Relaxed structures: Au(111) on WC-ended W2C(110) (ζ-Fe2N structure)

The metal film is strained to fit the substrate, and the learned potential PET-MAD placed it. DFT then relaxed the substrate's upper half and the film's two nearest planes, with the rest of the film rigid.

The substrate's slab alone (24 C and 48 W atoms), relaxed in r2SCAN+rVV10:
72
Lattice="-7.6788 0 0 0 -10.3903 0 0 0 30.668" pbc="T T F"
C -6.541 -9.176 5.5
C -2.702 -9.008 5.501
C -6.541 -3.981 5.5
C -2.702 -3.813 5.501
W -0.802 -9.812 5.801
W -4.642 -8.372 5.8
W -0.802 -4.616 5.801
W -4.642 -3.177 5.8
C -4.028 -6.501 6.342
C -0.188 -6.489 6.342
C -4.028 -1.305 6.342
C -0.188 -1.293 6.342
W -2.106 -7.329 6.638
W -5.946 -5.66 6.638
W -2.106 -2.133 6.638
W -5.946 -0.465 6.638
W -3.293 -10.022 7.41
W -7.132 -8.162 7.411
W -3.293 -4.827 7.41
W -7.132 -2.967 7.411
W -4.407 -7.373 8.35
W -0.568 -5.616 8.35
W -4.407 -2.178 8.35
W -0.568 -0.42 8.35
W -5.637 -9.985 9.237
W -1.797 -8.198 9.237
W -5.637 -4.79 9.237
W -1.797 -3.003 9.237
C -7.544 -9.065 9.292
C -3.704 -9.118 9.292
C -7.544 -3.87 9.292
C -3.704 -3.923 9.292
W -6.804 -7.371 10.249
C -4.875 -6.494 10.202
C -1.036 -6.494 10.202
W -2.965 -5.617 10.249
W -6.804 -2.176 10.249
C -4.875 -1.299 10.202
C -1.036 -1.299 10.202
W -2.965 -0.421 10.249
W -0.285 -9.983 11.167
W -4.125 -8.2 11.167
W -0.285 -4.788 11.167
W -4.125 -3.005 11.167
W -1.593 -7.363 12.063
W -5.432 -5.625 12.064
W -1.593 -2.168 12.063
W -5.432 -0.43 12.064
W -2.727 -10.066 13.006
C -4.649 -9.077 12.963
C -0.81 -9.106 12.963
W -6.567 -8.118 13.005
W -2.727 -4.87 13.006
C -4.649 -3.882 12.963
C -0.81 -3.911 12.963
W -6.567 -2.923 13.005
W -3.82 -7.367 13.973
W -7.659 -5.622 13.974
W -3.82 -2.171 13.973
W -7.659 -0.426 13.974
W -5.242 -9.915 14.722
W -1.403 -8.268 14.722
W -5.242 -4.72 14.722
W -1.403 -3.073 14.722
W -6.26 -7.319 15.489
W -2.422 -5.67 15.49
W -6.26 -2.124 15.489
W -2.422 -0.474 15.49
C -0.638 -6.658 15.748
C -4.477 -6.33 15.75
C -0.638 -1.463 15.748
C -4.477 -1.135 15.75

The strained film alone (44 Au atoms), relaxed in r2SCAN+rVV10:
44
Lattice="-7.6788 0 0 0 -10.3903 0 0 0 30.668" pbc="T T F"
Au -5.395 -9.452 18.002
Au -2.603 -8.507 18.002
Au -7.489 -7.563 18.002
Au -4.697 -6.618 18.002
Au -1.905 -5.673 18.002
Au -6.792 -4.729 18.002
Au -3.999 -3.784 18.002
Au -1.207 -2.84 18.002
Au -6.093 -1.895 18.002
Au -3.301 -0.951 18.002
Au -0.509 -0.006 18.002
Au -2.147 -10.105 20.408
Au -7.033 -9.161 20.408
Au -4.241 -8.216 20.408
Au -1.449 -7.271 20.408
Au -6.335 -6.327 20.408
Au -3.543 -5.382 20.408
Au -0.751 -4.438 20.408
Au -5.637 -3.493 20.408
Au -2.845 -2.549 20.408
Au -0.053 -1.604 20.408
Au -4.939 -0.659 20.408
Au -3.792 -9.795 22.746
Au -0.999 -8.85 22.746
Au -5.886 -7.906 22.746
Au -3.094 -6.961 22.746
Au -0.301 -6.016 22.746
Au -5.188 -5.072 22.746
Au -2.395 -4.127 22.746
Au -7.282 -3.183 22.746
Au -4.49 -2.238 22.746
Au -1.697 -1.294 22.746
Au -6.584 -0.349 22.746
Au -5.42 -9.48 25.113
Au -2.628 -8.535 25.113
Au -7.515 -7.591 25.113
Au -4.722 -6.646 25.113
Au -1.93 -5.702 25.113
Au -6.817 -4.757 25.113
Au -4.024 -3.812 25.113
Au -1.232 -2.868 25.113
Au -6.118 -1.923 25.113
Au -3.326 -0.979 25.113
Au -0.534 -0.034 25.113
